Relaxed surfaces of Gd5Ru2O12 (C2/m)

Miller indices refer to the conventional cell with roughly a = 12.4 Å, b = 5.8 Å, c = 7.4 Å, beta = 107.5°. A slab's termination, or an adsorbate's site, needn't be the most stable one. Unless it was free, the lattice is the bulk crystal's, which may come from another functional.

A (110) slab (20 Gd, 48 O and 8 Ru atoms), relaxed in r2SCAN:
76
Lattice="7.4285 0 0 -3.6956 13.2526 0 0 0 25.8806" pbc="T T F"
O 4.084 9.368 7.798
O -0.393 9.45 7.783
O 0.053 5.888 8.041
Gd 1.843 9.537 7.966
O 3.74 5.023 8.117
O 1.862 11.629 8.291
O -1.889 11.75 8.264
Ru -1.871 9.887 8.778
Ru 3.76 3.382 8.968
Gd -1.682 6.049 9.202
Gd 1.702 5.984 9.302
Gd 0.063 12.489 9.327
Gd 3.639 12.54 9.396
O 3.735 1.548 9.535
O 1.852 8.23 9.749
O -1.859 8.168 9.845
O -0.035 1.407 9.959
O 2.406 3.896 10.26
O 5.059 3.935 10.295
O -0.519 10.511 10.344
O 4.229 10.525 10.356
O 0.005 6.117 10.829
O 3.702 6.25 10.785
O -1.768 12.869 10.813
O 1.77 12.775 10.86
Gd 1.689 1.834 11.292
Gd 5.644 1.754 11.33
Gd 0.037 8.423 11.338
Gd 3.64 8.484 11.336
Ru 3.719 4.584 11.704
Ru -1.847 11.17 11.71
O 3.698 2.759 12.367
O -0.03 2.877 12.424
O 1.824 9.467 12.416
O -1.864 9.366 12.452
O 2.281 5.147 12.919
Gd -0.024 5.156 12.94
O -3.288 11.819 12.891
Gd 1.843 11.782 12.94
O 5.1 5.164 12.962
O -0.455 11.745 12.989
O 1.816 0.945 13.428
O 5.556 0.844 13.465
O -0.018 7.434 13.457
O 3.683 7.552 13.513
Ru 3.662 5.727 14.177
Ru -1.896 12.394 14.171
Gd 3.74 1.827 14.545
Gd -0.085 1.888 14.543
Gd -1.737 8.477 14.588
Gd 1.736 8.557 14.551
O 1.915 10.788 15.02
O 3.678 4.062 15.095
O -0.053 4.195 15.052
O -1.975 10.695 15.068
O -0.544 13.039 15.525
O -3.225 13.053 15.536
O 2.322 6.376 15.585
O 4.974 6.416 15.621
O -0.013 8.904 15.922
O 1.811 2.143 16.035
O 5.528 2.081 16.132
O 3.646 8.764 16.346
Gd 0.046 11.024 16.485
Gd 5.678 4.328 16.579
Gd 3.622 11.075 16.553
Gd 1.634 4.262 16.679
Ru 3.62 6.93 16.912
Ru 1.823 0.424 17.102
O -1.854 11.814 17.617
O 1.823 11.935 17.59
O -0.101 4.423 17.84
O 3.64 5.288 17.763
Gd 5.538 0.775 17.915
O 0.346 0.861 18.098
O 3.297 0.943 18.083

A (11-1) slab (30 Gd, 72 O and 12 Ru atoms), relaxed in r2SCAN:
114
Lattice="8.6513 0 0 3.7865 13.2468 0 0 0 27.6371" pbc="T T F"
O 3.581 2.654 7.725
O 5.474 9.277 7.725
O 3.436 5.553 7.806
O 5.329 12.176 7.806
Gd 5.021 0.746 7.927
Gd 6.914 7.369 7.927
O 8.702 6.177 7.953
O 10.595 12.8 7.953
Ru 4.504 4.172 8.167
Ru 6.397 10.796 8.167
O 6.136 2.689 8.528
O 8.029 9.312 8.528
O 6.034 5.43 8.565
O 7.927 12.054 8.565
O 9.235 2.17 8.716
Gd 8.116 4.084 8.705
O 11.128 8.793 8.716
Gd 10.009 10.707 8.705
Gd 8.665 0.055 9.198
Gd 10.559 6.678 9.198
O 4.44 1.177 10.044
Gd 2.362 2.573 9.999
O 6.333 7.8 10.044
Gd 4.255 9.196 9.999
O 4.43 3.882 10.11
O 9.804 4.582 10.121
O 6.323 10.506 10.11
O 11.697 11.206 10.121
Ru 5.838 2.486 10.494
Ru 7.731 9.109 10.494
O 7.173 1.07 10.714
O 9.066 7.693 10.714
O 1.761 0.491 10.773
O 7.095 3.921 10.786
O 3.654 7.114 10.773
O 8.989 10.544 10.786
Gd 5.545 5.822 10.946
Gd 7.438 12.445 10.946
Gd 8.889 4.28 12.217
Gd 10.782 10.904 12.217
O 2.138 2.96 12.313
O 4.031 9.583 12.313
O 5.368 2.403 12.422
O 7.337 6.204 12.358
O 7.261 9.026 12.421
O 9.23 12.827 12.359
Ru 6.729 0.992 12.624
Ru 8.622 7.616 12.624
O 4.623 5.549 13.046
O 9.996 6.179 13.02
O 6.516 12.172 13.046
O 11.889 12.803 13.02
Gd 1.446 0.892 13.068
O 8.101 2.279 13.078
Gd 3.339 7.515 13.068
O 9.994 8.902 13.078
Gd 3.875 3.472 13.819
Gd 5.769 10.095 13.819
O 6.406 0.764 14.617
O 3.128 1.395 14.591
O 8.301 4.665 14.559
Gd 6.305 6.052 14.569
O 8.3 7.388 14.617
O 5.021 8.018 14.591
O 10.194 11.288 14.559
Gd 8.198 12.675 14.569
Ru 9.673 5.951 15.013
Ru 11.566 12.575 15.013
O 2.383 4.541 15.216
O 4.276 11.164 15.216
O 0.414 0.74 15.279
O 5.613 3.984 15.324
O 2.307 7.363 15.279
O 7.506 10.607 15.324
Gd 7.513 2.663 15.42
Gd 9.407 9.287 15.42
Gd 2.206 1.122 16.691
Gd 4.099 7.745 16.691
O 9.307 3.023 16.851
O 9.229 5.874 16.923
O 5.99 6.453 16.864
O 11.2 9.646 16.851
O 11.123 12.497 16.923
O 7.883 13.076 16.864
Ru 1.913 4.458 17.143
Ru 3.807 11.082 17.143
O 6.598 2.361 17.516
O 3.321 3.061 17.527
O 8.491 8.985 17.516
O 5.214 9.685 17.527
Gd 5.389 4.371 17.638
O 3.311 5.767 17.593
Gd 7.282 10.994 17.638
O 5.204 12.39 17.593
Gd 5.843 0.265 18.439
Gd 7.737 6.889 18.439
Gd 8.286 2.86 18.932
O 7.167 4.774 18.921
Gd 10.18 9.484 18.932
O 9.06 11.397 18.921
O 1.717 1.513 19.072
O 1.615 4.255 19.109
O 3.61 8.137 19.072
O 3.508 10.878 19.109
Ru 3.247 2.772 19.47
Ru 5.14 9.395 19.47
O 7.7 0.767 19.684
Gd 2.73 6.198 19.71
O 9.593 7.39 19.684
Gd 4.623 12.821 19.71
O 4.315 1.391 19.831
O 6.208 8.014 19.831
O 4.17 4.29 19.912
O 6.063 10.913 19.912

A (710) slab (40 Gd, 96 O and 16 Ru atoms), relaxed in r2SCAN:
152
Lattice="7.4285 0 0 -1.9142 21.3107 0 0 0 28.9953" pbc="T T F"
O 1.815 0.383 7.857
O 5.611 0.358 7.88
O 1.744 13.058 8.27
O 2.105 10.535 8.48
Gd 1.779 20.366 8.478
O 5.032 11.014 8.569
Ru 3.221 12.042 8.631
O -0.058 19.035 8.628
O 3.663 19.001 8.607
Gd 5.522 20.379 8.565
O 3.731 3.647 8.96
Gd -0.067 11.432 9.009
Gd 5.706 2.142 9.073
Gd 1.737 2.151 9.059
O 0.009 3.651 9.099
Ru 3.739 9.665 9.186
O 2.555 8.167 9.518
O 5.052 8.277 9.581
O 3.624 15.813 9.609
O -0.104 15.892 9.57
O 3.71 0.94 9.845
O 0.012 0.959 10.005
Gd 1.709 14.787 10.049
Ru 3.784 6.772 10.096
O 3.836 12.971 10.067
O -0.257 13.097 10.229
O 2.267 5.604 10.334
O 5.235 5.589 10.273
Gd 5.516 14.865 10.287
Gd 0.046 5.357 10.51
Gd -0.151 17.942 10.532
Gd 3.721 17.897 10.538
O 1.812 19.419 10.649
Ru 3.734 4.322 10.71
O 5.488 19.439 10.737
O 0.007 10.359 10.889
O 3.678 10.232 10.992
O 2.421 2.89 11.219
O 5.026 2.871 11.224
O 1.772 16.667 11.444
O 5.504 16.675 11.605
Ru 3.721 1.364 11.682
O 0.01 7.502 11.71
O 3.736 7.55 11.827
Gd 1.751 8.988 11.777
Gd 5.668 9.01 11.813
Gd 5.507 21.268 12.044
O 2.306 0.061 12.11
O 5.116 0.059 12.119
O 1.839 13.743 12.209
Gd 3.778 12.247 12.348
Gd -0.161 12.281 12.345
O 5.45 13.808 12.403
Ru 1.797 20.025 12.437
O -0.006 4.694 12.561
O 3.748 4.767 12.613
O 0.48 18.545 12.866
O 3.093 18.54 12.88
O 1.821 10.968 13.032
O 5.531 10.947 13.069
Ru 1.789 17.057 13.28
O -0.008 1.948 13.41
Gd 1.768 3.421 13.432
O 3.709 2.051 13.502
Gd 5.637 3.438 13.489
O 0.392 15.702 13.693
O 3.202 15.739 13.709
Gd 5.508 15.791 13.664
O 1.871 8.093 13.84
Gd -0.062 6.617 13.894
O 5.581 8.139 13.9
Gd 3.813 6.594 13.976
Ru 1.813 14.398 14.049
O 5.473 20.423 14.256
O 1.792 20.434 14.363
O 0.508 12.892 14.509
O 3.132 12.894 14.488
O 1.849 5.352 14.634
O 5.596 5.363 14.741
Ru 1.828 11.387 14.948
Gd -0.173 19.191 15.022
O 5.488 17.647 15.097
Gd 3.702 19.168 15.103
O 1.769 17.692 15.157
O 0.439 10.046 15.288
Gd 5.561 9.994 15.334
O 3.248 10.083 15.304
Gd -0.082 1.036 15.508
O 1.845 2.424 15.495
Gd 3.786 1.053 15.565
O 5.563 2.526 15.587
Ru 1.852 8.728 15.717
O 5.538 14.838 15.929
O 1.819 14.817 15.965
O 0.548 7.245 16.117
O 3.16 7.24 16.131
O -0.108 21.018 16.385
O 3.647 21.092 16.436
Ru 1.844 5.76 16.56
O 5.619 11.977 16.594
Gd -0.137 13.539 16.65
Gd 3.802 13.504 16.652
O 1.802 12.042 16.788
O 0.439 4.416 16.878
O 3.248 4.414 16.887
Gd 5.562 4.517 16.953
Gd 1.89 16.797 17.22
Gd 5.401 16.775 17.184
O -0.096 18.235 17.17
Ru 1.834 3.111 17.315
O 3.631 18.283 17.287
O 5.564 9.11 17.392
O 1.868 9.119 17.553
O 0.529 1.604 17.773
O 3.133 1.585 17.778
O -0.038 15.554 18.005
O 3.633 15.426 18.108
Ru 1.821 0.152 18.287
O 5.58 6.347 18.26
O 1.829 6.366 18.348
Gd 3.791 7.843 18.465
Gd -0.081 7.889 18.459
Gd 3.594 20.429 18.487
Gd 5.553 10.92 18.711
O -1.594 20.197 18.724
O 1.373 20.182 18.662
O 3.898 12.689 18.768
Gd 1.931 10.998 18.948
O -0.195 12.815 18.931
Ru -0.144 19.013 18.901
O 5.543 3.516 18.993
O 1.845 3.535 19.152
O 3.744 9.894 19.427
O 0.017 9.972 19.387
O -1.411 17.509 19.416
O 1.086 17.618 19.48
Ru -0.098 16.12 19.811
O 5.546 0.824 19.899
Gd -0.151 2.333 19.924
Gd 3.818 2.324 19.938
O 1.824 0.827 20.037
Gd 3.707 14.354 19.988
Gd 5.547 5.406 20.432
O 3.698 6.75 20.369
O -0.023 6.784 20.389
Ru 0.419 13.743 20.366
O 6.037 14.771 20.429
Gd 1.86 5.419 20.519
O 1.536 15.251 20.518
O 1.897 12.727 20.727
O -0.056 4.116 21.117
O 3.739 4.092 21.14

A (31-1) slab (40 Gd, 96 O and 16 Ru atoms), relaxed in r2SCAN:
152
Lattice="10.7647 0 0 1.3759 14.5178 0 0 0 29.5859" pbc="T T F"
O 9.411 4.38 7.788
O 4.717 11.639 7.788
O 5.937 6.251 8.775
O 12.008 13.51 8.775
O 1.17 4.49 8.885
O 7.24 11.749 8.885
Ru 10.366 3.438 9.013
Ru 5.672 10.696 9.014
Gd 4.705 4.549 9.073
Gd 8.096 5.717 9.134
Gd 10.775 11.808 9.073
Gd 3.401 12.976 9.134
O 8.902 1.951 9.257
O 4.207 9.21 9.257
O 6.754 3.754 9.364
O 2.06 11.013 9.364
O 9.814 7.221 9.469
O 5.12 14.48 9.469
Gd 1.139 6.441 9.972
Gd 7.21 13.7 9.972
O 0.598 2.221 10.318
O 3.519 5.954 10.278
O 6.669 9.48 10.318
O 9.59 13.213 10.278
O 9.277 4.151 10.461
O 4.582 11.41 10.461
Gd 10.002 0.278 10.569
Ru 7.772 2.726 10.601
Gd 5.308 7.537 10.569
Ru 3.078 9.984 10.601
O 6.435 1.317 10.767
Gd 2.671 1.424 10.772
O 1.74 8.576 10.767
Gd 8.741 8.683 10.772
O 4.316 3.23 10.894
O 10.386 10.489 10.894
O 7.498 6.822 11.101
O 2.804 14.081 11.101
O 1.114 5.523 11.947
O 7.184 12.781 11.947
O 8.94 1.889 11.975
O 4.246 9.148 11.975
O 6.86 3.777 12.081
O 2.166 11.036 12.081
Ru 5.53 2.363 12.222
Ru 11.601 9.622 12.222
Gd 10.638 3.535 12.299
Gd 5.943 10.794 12.299
Gd 3.348 4.956 12.385
Gd 9.418 12.215 12.385
O 4.037 0.997 12.561
O 2.052 2.903 12.64
O 10.108 8.256 12.561
O 8.122 10.162 12.64
O 5.085 6.473 12.689
O 11.156 13.732 12.689
Gd 7.272 5.768 13.145
Gd 2.578 13.027 13.145
O 6.485 1.458 13.628
O 9.517 5.129 13.583
O 1.791 8.717 13.628
O 4.823 12.388 13.583
O 4.501 3.321 13.703
O 10.571 10.58 13.703
Gd 11.275 6.651 13.919
Gd 6.581 13.91 13.919
Gd 8.665 0.763 13.979
Ru 3.011 1.976 14.017
Gd 3.971 8.022 13.979
Ru 9.082 9.235 14.017
O 1.643 0.557 14.152
O 7.713 7.816 14.152
O 10.352 2.479 14.304
O 2.713 6.079 14.323
O 5.657 9.738 14.305
O 8.783 13.338 14.323
O 4.183 1.102 15.281
O 7.128 4.76 15.263
O 10.254 8.361 15.281
O 2.434 12.019 15.263
O 2.128 3.024 15.434
O 8.198 10.283 15.434
Ru 0.759 1.604 15.569
Gd 5.87 2.818 15.607
Ru 6.829 8.863 15.569
Gd 1.176 10.077 15.607
Gd 9.331 4.189 15.667
Gd 4.636 11.448 15.667
O 10.035 0.26 15.883
O 5.34 7.519 15.883
O 8.05 2.123 15.958
O 11.088 5.711 16.003
O 3.356 9.382 15.958
O 6.394 12.969 16.003
Gd 2.569 5.072 16.441
Gd 8.639 12.331 16.441
O 1.719 0.677 16.946
O 4.755 4.367 16.897
O 7.789 7.936 16.946
O 10.826 11.626 16.897
O 10.498 2.583 17.025
O 5.803 9.842 17.025
Gd 6.493 5.883 17.201
Gd 1.799 13.142 17.201
Gd 3.898 0.046 17.287
Gd 9.968 7.305 17.287
Ru 9.005 1.218 17.364
Ru 4.311 8.477 17.364
O 2.981 7.063 17.505
O 9.051 14.322 17.505
O 5.595 1.692 17.611
O 8.727 5.317 17.639
O 0.901 8.95 17.611
O 4.033 12.576 17.639
O 2.343 4.018 18.485
O 8.413 11.277 18.485
O 10.219 0.351 18.692
O 5.525 7.61 18.692
Gd 1.1 2.157 18.814
O 8.101 2.264 18.819
Gd 7.17 9.416 18.814
O 3.406 9.523 18.819
Ru 6.763 0.855 18.985
Gd 4.533 3.302 19.017
Ru 2.069 8.114 18.985
Gd 10.603 10.561 19.017
O 11.329 6.688 19.125
O 6.634 13.947 19.125
O 3.172 1.36 19.268
O 6.321 4.886 19.308
O 9.243 8.619 19.268
O 1.627 12.145 19.308
Gd 8.701 4.399 19.614
Gd 4.007 11.658 19.614
O 10.791 3.619 20.117
O 6.097 10.878 20.117
O 3.087 7.086 20.222
O 9.157 14.345 20.222
O 5.634 1.629 20.329
O 0.939 8.888 20.329
Gd 1.745 5.123 20.452
Gd 5.136 6.29 20.513
Gd 7.815 12.382 20.452
Gd 11.206 13.549 20.513
Ru 4.169 0.143 20.573
Ru 10.239 7.402 20.572
O 8.671 6.35 20.701
O 3.976 13.609 20.701
O 3.904 4.589 20.811
O 9.974 11.847 20.811
O 11.195 6.46 21.798
O 6.5 13.719 21.798

A (001) slab (20 Gd, 48 O and 8 Ru atoms), relaxed in r2SCAN with the first 32 atoms held:
76
Lattice="6.8841 0 0 -1.9281 10.5906 0 0 0 28.3557" pbc="T T F"
O 4.846 2.616 11.66
O -0.829 5.196 11.657
O 0.44 7.912 11.66
O 1.649 10.491 11.657
Ru 6.461 1.727 12.232
Ru 0.888 4.528 12.235
Ru 2.055 7.022 12.232
Ru 3.366 9.823 12.235
O 1.293 1.058 12.81
O 2.502 3.638 12.807
O 3.771 6.354 12.81
O 4.98 8.933 12.807
Gd 4.627 4.3 13.436
Gd 0.221 9.595 13.436
O -0.123 3.289 13.489
O 2.355 8.585 13.489
O 5.497 0.659 13.58
O 1.091 5.954 13.58
Gd 1.723 2.435 14.776
Gd 4.201 7.73 14.776
O 2.664 0.374 15.24
O 3.907 3.03 15.241
O 5.142 5.67 15.24
O -0.499 8.325 15.241
Gd 4.87 0.959 15.776
Gd 0.464 6.255 15.776
O 0.192 1.544 16.312
O 1.427 4.184 16.311
O 2.67 6.84 16.312
O 3.905 9.479 16.311
Gd 3.611 4.779 16.777
Gd -0.795 10.074 16.777
Gd 3.857 1.422 7.859
Gd -0.549 6.717 7.859
O 0.325 4.799 8.249
O 2.803 10.094 8.249
O 5.89 1.975 8.253
O 1.483 7.27 8.253
Gd 6.844 0.019 8.862
Gd 2.438 5.314 8.862
O 2.228 0.586 9.131
O 3.457 3.21 9.13
O 4.706 5.881 9.131
O -0.949 8.505 9.13
Gd 5.698 3.787 9.652
Gd 1.292 9.082 9.652
O 6.294 0.283 10.895
O 0.607 2.955 10.949
O 1.888 5.578 10.895
O 3.085 8.251 10.949
Gd 2.732 1.952 11.127
Gd 5.21 7.247 11.127
O 4.205 1.276 17.994
O -0.201 6.572 17.994
Gd 0.701 2.916 18.138
O 5.457 3.922 18.059
Gd 3.179 8.211 18.138
O 1.051 9.217 18.059
O 1.531 0.849 18.72
O 2.822 3.604 18.726
O 4.009 6.144 18.72
O -1.584 8.899 18.726
Ru 3.303 0.158 19.368
Ru 4.489 2.686 19.368
Ru 5.781 5.453 19.368
Ru 0.083 7.981 19.368
O 6.17 1.954 19.818
O 0.534 4.627 19.816
O 1.764 7.249 19.818
O 3.012 9.923 19.816
Gd 2.607 5.255 20.224
Gd -1.799 10.55 20.224
O 4.698 4.272 20.543
O 0.292 9.567 20.543
O 3.466 1.625 20.615
O -0.941 6.92 20.615

A (510) slab (30 Gd, 72 O and 12 Ru atoms, net moment 2 μB), relaxed in r2SCAN with the first 55 atoms held:
114
Lattice="7.4285 0 0 1.8425 15.7783 0 0 0 29.6666" pbc="T T F"
O 3.713 2.115 11.987
Gd 3.601 6.805 11.998
O 7.44 2.047 12.063
Gd 1.777 3.587 12.148
Gd 7.506 6.776 12.06
O 1.843 8.317 12.145
O 4.247 13.066 12.097
O 6.878 13.075 12.111
Gd 5.681 3.558 12.21
O 5.57 8.249 12.221
Ru 5.558 14.503 12.686
O 3.711 4.753 13.06
Gd 0 0 13.206
O 2.304 0 13.202
O 5.125 0 13.21
O 7.435 4.746 13.162
O 1.836 11.032 13.25
O 5.56 11.025 13.351
Ru 3.713 1.275 13.726
O 3.701 7.53 14.191
Gd 3.59 12.22 14.202
O 2.393 2.703 14.301
O 5.023 2.712 14.314
O 7.428 7.462 14.267
Gd 7.494 12.191 14.263
O 1.831 13.732 14.349
Gd 1.765 9.002 14.352
Gd 5.669 8.973 14.414
O 5.558 13.664 14.425
Ru 3.704 4.14 14.89
O 3.699 10.169 15.264
O 2.292 5.415 15.406
O 5.113 5.415 15.414
Gd 7.417 5.415 15.41
O 7.423 10.161 15.365
O 7.41 0.669 15.454
O 3.706 0.662 15.555
Ru 3.701 6.69 15.929
Gd 1.735 1.857 16.406
O 3.689 12.945 16.394
Gd 5.639 1.828 16.467
O 2.381 8.118 16.505
O 5.012 8.127 16.518
O 7.416 12.877 16.47
O 3.703 3.301 16.629
O 7.405 3.369 16.553
Gd 1.753 14.418 16.556
Gd 5.658 14.388 16.617
Ru 3.692 9.555 17.094
O 3.687 15.584 17.468
O 2.28 10.83 17.609
O 5.101 10.83 17.617
Gd 7.405 10.83 17.613
O 7.411 15.577 17.569
O 7.398 6.084 17.658
O 3.656 3.154 8.09
Ru 5.153 4.153 8.583
O 4.003 5.629 8.592
O 6.983 5.084 8.706
Gd 1.84 4.685 8.942
O 1.812 0.13 9.061
O 5.575 0.181 9.11
Ru 5.629 6.453 9.345
Gd 3.651 1.288 9.669
O 5.571 12.49 9.784
Gd 7.447 1.196 9.883
O 5.672 2.948 9.88
O 6.893 7.832 9.913
O 4.4 7.896 9.881
O 1.845 12.451 9.927
O 1.696 2.879 9.982
Gd 3.593 13.908 10.03
Gd 7.518 13.939 10.042
Ru 5.609 9.227 10.571
O 1.871 5.57 10.948
O 5.542 15.081 10.878
O 4.115 10.409 10.993
O 7.06 10.436 10.984
O 5.556 5.664 11.132
Gd 1.873 10.539 11.135
O 1.852 15.034 11.056
Ru 5.577 11.629 11.477
O 3.727 6.112 17.727
Ru 3.684 12.084 18.122
O 5.554 2.393 18.75
Gd 5.658 7.282 18.728
O 7.391 8.82 18.742
O 2.359 13.538 18.694
O 5.023 13.537 18.708
O 1.832 2.485 18.758
Gd 3.768 4.15 18.846
Gd 7.366 4.174 18.782
Gd 1.768 7.233 18.77
O 3.723 8.759 18.823
Ru 3.681 14.889 19.336
O 1.862 5.097 19.482
O 5.555 5.214 19.586
Gd 5.548 0.282 19.675
O 0.386 0.409 19.811
O 3.287 0.425 19.828
O 7.429 11.571 19.752
O 3.667 11.525 19.923
Ru 1.832 1.512 20.359
O 1.843 8.151 20.771
Gd 5.681 12.606 20.777
Gd 1.696 12.686 20.811
O 5.57 8.149 20.915
O 7.37 14.149 20.914
Gd 7.494 9.531 20.96
O 3.7 14.096 21.03
Gd 3.581 9.515 21.061
O 1.807 2.543 21.669
O 5.583 10.628 21.716
O 1.795 10.777 21.811
